Relaxed structures from a DFT study of self-trapped holes (a peroxide at charge +2) in amorphous Ga2O3

They can include metastable forms and reference structures, such as a clean host or a free molecule. Learned potentials proposed many of the starting structures, and made any amorphous part.

A periodic cell (72 Ga and 108 O atoms, charge +2), relaxed in r2SCAN:
180
Lattice="12.8758 0 0 0 12.8758 0 0 0 12.8758" pbc="T T T"
O 1.665 0.826 0.14
O 0.038 3.169 0.118
O 12.744 6.197 0.061
O 2.961 3.491 0.206
Ga 1.106 7.639 0.173
O 2.574 8.903 0.196
Ga 11.144 9.499 0.222
O 7.922 6.207 0.344
O 1.238 11.102 0.25
Ga 11.318 2.232 0.724
Ga 3.882 7.817 0.777
Ga 1.517 2.473 0.922
Ga 4.739 3.134 0.934
O 2.573 6.503 0.9
O 8.276 12.053 0.932
O 11.981 0.479 1.004
O 12.762 8.859 1.03
O 4.604 1.246 1.103
Ga 6.949 10.749 1.098
O 10.709 4.353 1.221
Ga 6.742 7.38 1.21
O 6.353 4.047 1.31
O 9.501 2.069 1.446
O 7.605 9.026 1.365
Ga 12.192 5.392 1.552
O 10.431 9.396 1.947
Ga 1.223 10.486 1.994
Ga 8.812 0.493 2.108
O 5.556 11.417 2.098
Ga 2.628 5.204 2.21
O 4.839 8.579 2.164
Ga 5.479 0.359 2.466
O 3.875 3.803 2.537
O 0.802 4.813 2.523
O 11.42 6.713 2.614
O 11.721 2.35 2.65
Ga 11.932 8.467 2.73
O 2.783 11.053 2.67
O 7.137 1.118 2.758
O 1.571 2.308 2.812
O 6.275 6.428 2.759
Ga 8.842 9.24 2.83
Ga 11.929 0.252 2.868
Ga 6.97 4.714 2.88
Ga 9.957 3.221 2.991
Ga 4.307 10.249 3.033
O 8.784 4.735 3.093
O 12.83 11.46 3.097
O 0.888 8.979 3.262
O 10.118 12.784 3.286
O 3.328 6.312 3.538
Ga 0.078 3.368 3.584
O 8.862 7.536 3.629
O 7.983 10.653 3.559
Ga 3.209 2.527 3.747
Ga 10.069 6.002 3.696
Ga 4.929 7.335 3.765
O 4.413 1.026 3.867
O 11.144 4.38 4.08
O 6.365 3.629 4.282
O 9.149 2.177 4.423
Ga 7.308 1.985 4.472
O 3.825 8.82 4.463
O 11.434 9.141 4.45
Ga 2.041 8.552 4.604
O 12.119 0.927 4.674
O 6.23 8.322 4.737
Ga 12.702 10.481 4.694
O 4.744 11.13 4.773
Ga 10.227 0.728 5.049
Ga 7.737 7.388 5.12
O 6.81 0.287 5.24
O 3.003 3.807 5.221
Ga 7.737 11.435 5.161
Ga 3.988 12.715 5.249
O 2.416 1.486 5.337
Ga 3.131 5.667 5.315
O 2.059 0.046 5.421
O 0.322 3.824 5.371
O 10.696 6.463 5.439
O 1.72 6.989 5.495
O 4.982 6.048 5.598
Ga 5.225 9.582 5.743
O 1.418 9.961 5.693
Ga 10.562 8.26 5.816
Ga 11.727 4.916 5.912
O 7.76 5.644 5.873
O 9.255 12.154 5.936
Ga 6.22 4.495 5.993
O 12.004 11.567 6.039
Ga 0.166 0.224 6.115
O 8.766 8.531 6.157
Ga 1.608 2.914 6.296
O 6.797 10.443 6.457
O 6.837 2.686 6.607
Ga 6.321 0.846 6.924
O 10.436 1.334 6.904
O 4.551 0.363 7.002
O 0.508 1.604 7.219
O 4.513 8.636 7.187
O 12.756 5.906 7.305
Ga 1.315 6.989 7.314
O 11.335 9.073 7.254
O 10.927 4.189 7.483
O 2.954 6.073 7.478
Ga 5.073 6.856 7.531
Ga 1.892 10.171 7.469
Ga 7.57 9.151 7.603
Ga 9.342 0.016 7.652
Ga 8.289 6.015 7.693
O 6.935 7.346 7.699
O 5.241 4.875 7.785
Ga 11.685 10.834 7.808
O 2.343 3.192 7.951
O 0.623 11.427 8.025
O 7.685 0.653 8.111
Ga 11.001 2.499 8.211
O 3.494 10.796 8.153
O 9.882 6.636 8.283
O 1.378 8.562 8.282
Ga 7.801 2.655 8.363
Ga 3.402 4.57 8.393
O 7.725 4.526 8.571
Ga 3.88 12.565 8.642
Ga 11.495 5.628 8.68
O 10.531 12.014 8.698
Ga 10.512 8.425 8.831
O 8.926 9.299 8.852
Ga 1.25 2.018 9
Ga 4.619 9.293 9.002
O 6.432 9.869 9.125
O 2.257 0.401 9.22
O 9.405 2.344 9.257
O 6.197 2.581 9.384
O 12.316 2.316 9.454
Ga 5.982 4.421 9.516
O 4.824 7.405 9.452
O 11.867 7.409 9.532
O 11.706 10.004 9.628
Ga 1.013 12.002 9.743
Ga 0.367 8.929 9.901
O 5.264 12.599 9.85
O 4.041 4.409 10.066
O 12.263 5.012 10.295
Ga 7.847 9.731 10.345
O 1.549 10.385 10.417
O 1.563 2.981 10.595
Ga 10.815 11.67 10.641
O 4.202 9.739 10.767
O 12.61 12.697 10.794
Ga 5.769 1.571 10.883
O 6.507 5.492 10.907
Ga 5.893 7.222 10.929
O 9.062 10.871 11.012
Ga 9.162 1.965 11.091
Ga 12.616 3.338 11.056
O 7.575 8.073 11.12
Ga 5.187 11.254 11.114
O 3.916 1.466 11.206
Ga 3.267 3.231 11.259
Ga 11.891 6.655 11.312
O 0.658 7.813 11.284
O 7.419 0.965 11.408
O 10.075 5.844 11.4
O 9.903 0.323 11.473
O 10.815 2.835 11.787
O 8.384 3.531 11.922
Ga 2.586 10.339 11.947
Ga 8.307 12.287 11.94
O 5.492 3.209 12.027
Ga 8.957 7.183 12.005
O 10.499 8.196 12.011
O 6.708 10.931 12.071
O 11.436 11.081 12.349
Ga 9.912 4.376 12.437
Ga 6.895 4.455 12.437
O 3.849 11.675 12.351
Ga 0.006 12.36 12.631
Ga 3.403 0.501 12.719
O 5.387 7.339 12.736

A periodic cell (72 Ga and 108 O atoms, charge +2), relaxed in HSE06:
180
Lattice="12.8758 0 0 0 12.8758 0 0 0 12.8758" pbc="T T T"
O 0.042 3.146 0.104
O 12.752 6.183 0.052
O 1.672 0.814 0.155
O 2.962 3.474 0.193
Ga 1.104 7.633 0.165
O 2.575 8.887 0.17
Ga 11.146 9.479 0.226
O 7.925 6.215 0.337
O 1.222 11.088 0.28
Ga 11.327 2.231 0.729
Ga 3.88 7.819 0.771
Ga 1.519 2.464 0.917
Ga 4.734 3.135 0.927
O 2.576 6.508 0.912
O 8.267 12.066 0.928
O 11.98 0.474 1.012
O 12.748 8.822 1.025
O 4.602 1.248 1.108
Ga 6.946 10.759 1.097
O 10.724 4.351 1.216
Ga 6.751 7.382 1.198
O 6.337 4.066 1.308
O 7.591 9.036 1.377
O 9.512 2.075 1.453
Ga 12.192 5.405 1.552
O 10.433 9.39 1.952
Ga 1.239 10.533 2.036
Ga 8.806 0.503 2.1
O 5.566 11.425 2.113
Ga 2.627 5.215 2.223
O 4.817 8.592 2.163
Ga 5.474 0.366 2.471
O 3.86 3.803 2.523
O 0.801 4.824 2.52
O 11.426 6.717 2.619
O 11.727 2.352 2.653
O 6.279 6.441 2.747
Ga 11.941 8.471 2.727
O 2.804 11.089 2.686
O 7.133 1.123 2.754
O 1.571 2.326 2.804
Ga 8.841 9.239 2.828
Ga 11.91 0.253 2.871
Ga 6.974 4.726 2.872
Ga 9.964 3.227 2.989
Ga 4.314 10.261 3.042
O 8.788 4.741 3.082
O 12.831 11.474 3.124
O 0.903 9.001 3.251
O 10.103 12.798 3.284
O 3.351 6.311 3.547
Ga 0.082 3.379 3.574
O 8.864 7.539 3.634
O 7.997 10.646 3.575
Ga 3.203 2.534 3.744
Ga 10.071 6.005 3.692
Ga 4.93 7.355 3.741
O 4.408 1.031 3.871
O 11.143 4.384 4.073
O 6.384 3.64 4.279
O 9.147 2.185 4.421
Ga 7.309 1.992 4.458
O 3.826 8.831 4.46
O 11.456 9.131 4.454
Ga 2.043 8.563 4.604
O 12.096 0.92 4.674
O 6.223 8.306 4.744
Ga 12.7 10.483 4.712
O 4.746 11.128 4.786
Ga 10.214 0.739 5.051
Ga 7.739 7.388 5.122
O 6.817 0.3 5.238
O 2.988 3.823 5.208
Ga 7.742 11.441 5.163
Ga 3.988 12.712 5.245
O 2.397 1.497 5.318
Ga 3.149 5.675 5.323
O 2.068 0.089 5.413
O 0.311 3.815 5.364
O 10.701 6.462 5.432
O 1.744 7.001 5.498
O 4.992 6.033 5.622
Ga 5.231 9.576 5.746
O 1.413 9.957 5.7
Ga 10.566 8.254 5.811
Ga 11.727 4.914 5.907
O 7.762 5.649 5.879
O 9.253 12.17 5.936
Ga 6.227 4.501 5.994
Ga 0.158 0.241 6.102
O 12.023 11.572 6.057
O 8.773 8.521 6.156
Ga 1.611 2.925 6.288
O 6.81 10.431 6.447
O 6.822 2.701 6.613
Ga 6.316 0.864 6.914
O 10.44 1.334 6.912
O 4.553 0.359 6.997
O 0.523 1.603 7.208
O 4.531 8.634 7.193
O 11.327 9.077 7.248
O 12.756 5.913 7.293
Ga 1.32 6.986 7.31
O 10.944 4.187 7.481
O 2.948 6.067 7.483
Ga 5.088 6.854 7.538
Ga 1.884 10.164 7.477
Ga 7.578 9.145 7.597
Ga 9.344 0.021 7.653
Ga 8.292 6.013 7.696
O 6.945 7.344 7.696
O 5.237 4.883 7.805
Ga 11.684 10.83 7.818
O 2.339 3.2 7.944
O 0.619 11.405 8.045
O 7.687 0.669 8.089
O 3.487 10.791 8.146
Ga 10.992 2.504 8.217
O 9.888 6.625 8.278
O 1.37 8.556 8.281
Ga 7.791 2.661 8.367
Ga 3.401 4.571 8.398
O 7.717 4.53 8.571
Ga 3.875 12.556 8.634
Ga 11.504 5.627 8.672
O 10.514 11.996 8.699
Ga 10.52 8.414 8.821
O 8.931 9.274 8.849
Ga 1.25 2.013 8.984
Ga 4.635 9.293 9.003
O 6.445 9.865 9.117
O 2.251 0.393 9.214
O 9.396 2.351 9.258
O 12.316 2.305 9.444
O 6.196 2.585 9.389
Ga 5.974 4.42 9.522
O 4.843 7.409 9.457
O 11.865 7.398 9.531
O 11.703 9.99 9.627
Ga 1.01 11.996 9.751
Ga 0.366 8.924 9.903
O 5.247 12.595 9.851
O 4.032 4.393 10.07
O 12.256 4.998 10.287
Ga 7.856 9.713 10.331
O 1.538 10.383 10.436
O 1.556 2.97 10.581
Ga 10.802 11.661 10.646
O 4.2 9.752 10.753
O 12.605 12.671 10.807
Ga 5.77 1.577 10.884
O 6.494 5.48 10.919
Ga 5.9 7.214 10.937
Ga 12.614 3.325 11.046
O 9.041 10.874 11.002
Ga 9.162 1.96 11.09
O 7.579 8.066 11.119
Ga 5.176 11.259 11.118
O 3.922 1.464 11.215
Ga 3.25 3.216 11.251
Ga 11.897 6.64 11.307
O 0.65 7.801 11.278
O 7.418 0.965 11.397
O 10.085 5.836 11.412
O 9.889 0.313 11.464
O 10.817 2.823 11.789
O 8.394 3.526 11.935
Ga 8.292 12.286 11.935
O 5.507 3.193 12.034
Ga 8.963 7.173 11.999
O 10.493 8.188 12.013
Ga 2.576 10.34 11.957
O 6.691 10.952 12.084
O 3.833 11.675 12.348
Ga 6.9 4.439 12.438
Ga 9.925 4.364 12.436
O 11.421 11.063 12.352
Ga 12.861 12.335 12.641
Ga 3.406 0.503 12.725
O 5.39 7.355 12.738

A periodic cell (72 Ga and 108 O atoms, charge +1, net moment 1 μB), relaxed in r2SCAN:
180
Lattice="12.8758 0 0 0 12.8758 0 0 0 12.8758" pbc="T T T"
O 12.717 6.242 0.048
O 1.699 0.801 0.108
O 0.05 3.145 0.059
Ga 1.103 7.641 0.127
O 2.974 3.477 0.165
O 2.549 8.926 0.243
Ga 11.103 9.524 0.19
O 7.932 6.223 0.337
O 1.258 11.142 0.306
Ga 11.317 2.27 0.737
O 2.573 6.49 0.838
Ga 3.869 7.821 0.804
Ga 1.526 2.473 0.874
Ga 4.746 3.13 0.939
O 12.029 0.509 1.027
O 12.75 8.926 0.975
O 8.286 12.063 0.968
O 4.626 1.241 1.137
Ga 6.937 10.778 1.142
O 10.731 4.34 1.163
Ga 6.752 7.389 1.202
O 6.337 4.101 1.303
O 7.586 9.046 1.383
O 9.51 2.065 1.454
Ga 12.181 5.405 1.536
O 10.409 9.388 1.912
Ga 1.105 10.288 1.986
O 5.525 11.439 2.125
Ga 8.833 0.501 2.156
Ga 2.631 5.189 2.161
O 4.803 8.629 2.174
O 3.844 3.774 2.524
O 0.799 4.836 2.491
O 2.698 11.017 2.534
Ga 5.485 0.378 2.562
O 11.364 6.714 2.571
O 1.556 2.322 2.73
O 11.714 2.384 2.655
Ga 11.895 8.451 2.714
O 7.157 1.142 2.781
O 6.288 6.469 2.771
Ga 8.838 9.245 2.838
Ga 11.98 0.197 2.865
Ga 6.983 4.743 2.875
Ga 9.977 3.213 3.025
O 8.804 4.734 3.083
O 0.921 8.715 3.111
Ga 4.267 10.297 3.079
O 12.811 11.327 3.115
O 10.171 12.761 3.298
O 3.347 6.331 3.462
Ga 0.107 3.365 3.563
O 8.845 7.544 3.641
O 7.997 10.673 3.561
Ga 10.064 6.005 3.724
Ga 3.168 2.465 3.764
Ga 4.912 7.396 3.754
O 4.398 1.004 3.918
O 11.167 4.408 4.09
O 6.405 3.653 4.274
O 9.214 2.135 4.422
O 11.348 9.141 4.408
Ga 7.366 2.008 4.509
O 3.732 8.857 4.452
O 12.259 0.864 4.622
Ga 1.964 8.408 4.564
O 6.188 8.402 4.72
Ga 12.581 10.474 4.79
O 4.625 11.214 4.77
Ga 10.359 0.679 5.078
O 2.262 1.387 5.14
Ga 7.681 7.432 5.11
O 6.891 0.293 5.236
O 3.105 3.812 5.213
Ga 3.177 5.633 5.22
Ga 7.775 11.45 5.175
O 0.398 3.824 5.337
Ga 3.611 12.797 5.337
O 10.735 6.486 5.44
O 1.775 6.853 5.501
O 4.981 6.09 5.571
O 1.091 9.572 5.709
Ga 5.175 9.682 5.732
Ga 10.526 8.268 5.831
Ga 0.578 0.197 5.95
Ga 11.823 4.943 5.896
O 7.745 5.686 5.857
Ga 6.213 4.519 5.982
O 9.319 12.111 5.951
O 12.056 11.671 6.071
O 2.108 11.947 6.066
Ga 1.712 2.83 6.201
O 8.724 8.549 6.157
O 6.78 10.485 6.457
O 6.847 2.69 6.575
Ga 6.286 0.834 6.88
O 10.39 1.373 6.877
O 4.523 0.414 7.019
O 0.55 1.576 7.17
O 4.536 8.688 7.172
O 11.265 9.148 7.244
Ga 1.893 10.391 7.233
O 12.808 5.963 7.292
Ga 1.379 7.068 7.33
O 10.986 4.214 7.453
Ga 5.007 6.885 7.535
Ga 9.328 0.039 7.641
O 3.025 6.178 7.61
Ga 7.519 9.171 7.613
Ga 8.276 6.053 7.682
O 6.9 7.361 7.708
O 5.253 4.881 7.753
Ga 11.665 10.904 7.793
O 2.379 3.192 7.891
O 7.661 0.659 8.08
Ga 11.022 2.513 8.163
O 0.563 11.32 8.162
Ga 7.805 2.653 8.329
O 9.88 6.671 8.258
O 1.441 8.663 8.251
O 3.469 10.782 8.261
Ga 3.405 4.577 8.365
O 7.738 4.537 8.543
Ga 11.517 5.669 8.636
Ga 3.889 12.564 8.628
O 10.494 12.038 8.718
Ga 10.51 8.48 8.844
Ga 1.257 2.014 8.915
O 8.889 9.31 8.855
Ga 4.566 9.326 9
O 2.272 0.41 9.227
O 9.414 2.341 9.226
O 6.404 9.904 9.165
O 12.326 2.317 9.409
O 6.226 2.596 9.383
Ga 5.998 4.436 9.488
O 11.874 7.427 9.492
O 4.811 7.45 9.466
O 11.654 9.993 9.667
Ga 0.406 8.976 9.829
Ga 1.048 12.013 9.766
O 5.275 12.611 9.861
O 4.064 4.388 10.038
O 12.263 5.022 10.27
Ga 7.849 9.746 10.357
O 1.572 2.978 10.535
O 1.505 10.417 10.547
Ga 10.834 11.665 10.632
O 4.228 9.726 10.823
O 12.623 12.73 10.795
Ga 5.795 1.569 10.865
O 6.494 5.506 10.9
Ga 5.88 7.243 10.933
Ga 12.622 3.331 11.001
Ga 9.178 1.955 11.062
O 7.564 8.089 11.133
O 9.093 10.837 11.084
Ga 5.221 11.261 11.107
O 3.94 1.464 11.206
Ga 3.268 3.217 11.215
O 0.666 7.835 11.238
Ga 11.904 6.676 11.263
O 7.449 0.956 11.39
O 10.079 5.866 11.368
O 9.921 0.31 11.479
O 10.819 2.826 11.757
O 8.393 3.538 11.896
Ga 2.685 10.3 11.925
O 5.522 3.185 12.036
Ga 8.956 7.191 11.989
O 10.489 8.216 11.983
Ga 8.327 12.286 11.973
O 6.718 10.962 12.105
Ga 9.93 4.381 12.38
Ga 6.899 4.451 12.421
O 11.502 11.112 12.366
O 3.876 11.675 12.37
Ga 0.043 12.448 12.614
Ga 3.464 0.511 12.727
O 5.378 7.361 12.75

A periodic cell (72 Ga and 108 O atoms, charge +1, net moment 1 μB), relaxed in HSE06:
180
Lattice="12.8758 0 0 0 12.8758 0 0 0 12.8758" pbc="T T T"
O 0.056 3.102 0.045
O 1.686 0.727 0.15
O 12.72 6.274 0.056
Ga 1.105 7.669 0.116
O 2.959 3.431 0.16
O 2.561 8.935 0.185
Ga 11.119 9.528 0.2
O 7.932 6.241 0.334
O 1.173 11.173 0.322
Ga 11.309 2.303 0.758
O 2.572 6.516 0.847
Ga 3.869 7.84 0.8
Ga 1.518 2.427 0.875
Ga 4.738 3.116 0.938
O 11.992 0.524 1.042
O 12.791 8.982 0.979
O 8.295 12.079 0.971
O 4.616 1.228 1.144
O 10.758 4.35 1.14
Ga 6.754 7.401 1.196
Ga 6.948 10.796 1.171
O 6.322 4.11 1.303
O 7.587 9.056 1.392
O 9.507 2.095 1.478
Ga 12.188 5.426 1.535
O 10.425 9.381 1.916
Ga 8.826 0.524 2.149
Ga 1.148 10.318 2.077
Ga 2.632 5.195 2.152
O 4.794 8.639 2.17
O 5.544 11.445 2.157
O 3.824 3.766 2.506
O 0.802 4.841 2.479
O 2.722 11.028 2.513
Ga 5.477 0.377 2.574
O 11.381 6.729 2.573
O 1.548 2.326 2.729
O 11.712 2.397 2.669
Ga 11.914 8.466 2.72
O 7.149 1.149 2.782
O 6.296 6.475 2.759
Ga 8.848 9.239 2.835
Ga 11.958 0.186 2.877
Ga 6.992 4.749 2.866
Ga 9.979 3.219 3.051
O 8.814 4.744 3.073
O 0.924 8.706 3.133
Ga 4.238 10.321 3.089
O 12.793 11.326 3.142
O 10.151 12.787 3.299
O 3.375 6.32 3.452
Ga 0.112 3.38 3.553
O 8.855 7.544 3.642
O 8.018 10.666 3.563
Ga 10.077 6.013 3.717
Ga 4.916 7.418 3.72
Ga 3.157 2.457 3.76
O 4.388 1.003 3.923
O 11.169 4.42 4.086
O 6.426 3.664 4.273
O 9.208 2.149 4.439
O 11.357 9.141 4.413
Ga 7.362 2.013 4.5
O 3.743 8.848 4.454
O 12.239 0.845 4.628
Ga 1.978 8.41 4.582
O 6.19 8.374 4.722
Ga 12.579 10.47 4.815
O 4.623 11.207 4.792
Ga 10.348 0.693 5.083
O 2.255 1.383 5.138
Ga 7.686 7.415 5.106
O 6.895 0.304 5.235
O 3.089 3.81 5.193
Ga 3.202 5.623 5.194
Ga 7.779 11.458 5.164
O 0.392 3.821 5.329
Ga 3.605 12.784 5.338
O 10.75 6.485 5.431
O 1.823 6.852 5.52
O 4.984 6.058 5.6
O 1.106 9.58 5.712
Ga 5.189 9.67 5.719
Ga 10.532 8.26 5.822
Ga 0.577 0.2 5.949
Ga 11.829 4.945 5.897
O 7.749 5.68 5.863
O 9.314 12.128 5.943
Ga 6.219 4.519 5.988
O 8.734 8.525 6.149
O 12.068 11.665 6.092
O 2.102 11.956 6.084
Ga 1.709 2.831 6.193
O 6.802 10.466 6.431
O 6.828 2.7 6.582
Ga 6.279 0.846 6.87
O 10.39 1.373 6.888
O 4.523 0.409 7.02
O 0.558 1.578 7.163
O 4.561 8.683 7.165
O 11.268 9.143 7.233
Ga 1.89 10.396 7.243
O 12.818 5.966 7.29
Ga 1.398 7.057 7.343
O 11.006 4.213 7.454
Ga 5.008 6.875 7.543
Ga 9.322 0.041 7.634
Ga 7.535 9.156 7.586
Ga 8.277 6.048 7.685
O 3.031 6.194 7.674
O 6.907 7.354 7.698
O 5.246 4.88 7.779
Ga 11.665 10.894 7.8
O 2.367 3.207 7.882
O 7.659 0.672 8.062
Ga 11.006 2.519 8.17
O 1.427 8.66 8.249
O 0.56 11.303 8.182
Ga 7.79 2.656 8.334
O 9.889 6.651 8.251
O 3.472 10.775 8.265
Ga 3.402 4.577 8.38
O 7.727 4.538 8.545
Ga 11.532 5.663 8.635
Ga 3.883 12.559 8.623
O 10.47 12.013 8.706
Ga 10.521 8.456 8.819
O 8.902 9.275 8.833
Ga 1.253 2.014 8.9
Ga 4.614 9.331 8.97
O 6.436 9.913 9.132
O 2.265 0.403 9.225
O 9.401 2.351 9.229
O 12.322 2.319 9.398
O 6.223 2.599 9.396
Ga 5.988 4.433 9.497
O 11.872 7.414 9.495
O 4.845 7.463 9.468
O 11.644 9.979 9.655
Ga 0.397 8.975 9.818
Ga 1.041 12.014 9.775
O 5.266 12.616 9.857
O 4.052 4.358 10.05
O 12.257 5.014 10.278
Ga 7.867 9.72 10.315
O 1.562 2.958 10.526
O 1.488 10.418 10.564
Ga 10.793 11.649 10.614
O 4.291 9.733 10.789
O 12.596 12.726 10.774
Ga 5.79 1.577 10.875
O 6.473 5.493 10.918
Ga 5.892 7.238 10.941
Ga 12.616 3.317 10.995
Ga 9.171 1.953 11.062
O 7.574 8.087 11.127
O 9.05 10.85 11.051
Ga 5.242 11.289 11.114
O 3.939 1.448 11.231
Ga 3.248 3.19 11.214
O 0.66 7.84 11.23
Ga 11.909 6.673 11.264
O 7.441 0.962 11.393
O 10.086 5.878 11.379
O 9.9 0.303 11.464
O 10.814 2.822 11.759
Ga 2.762 10.237 11.823
O 8.397 3.542 11.905
Ga 8.966 7.2 11.999
O 10.496 8.219 12.008
Ga 8.307 12.287 11.974
O 5.526 3.168 12.05
O 6.703 11.006 12.146
O 11.469 11.104 12.341
O 3.841 11.659 12.333
Ga 6.895 4.436 12.427
Ga 9.937 4.383 12.367
Ga 12.803 12.47 12.589
Ga 3.456 0.489 12.742
O 5.379 7.385 12.748
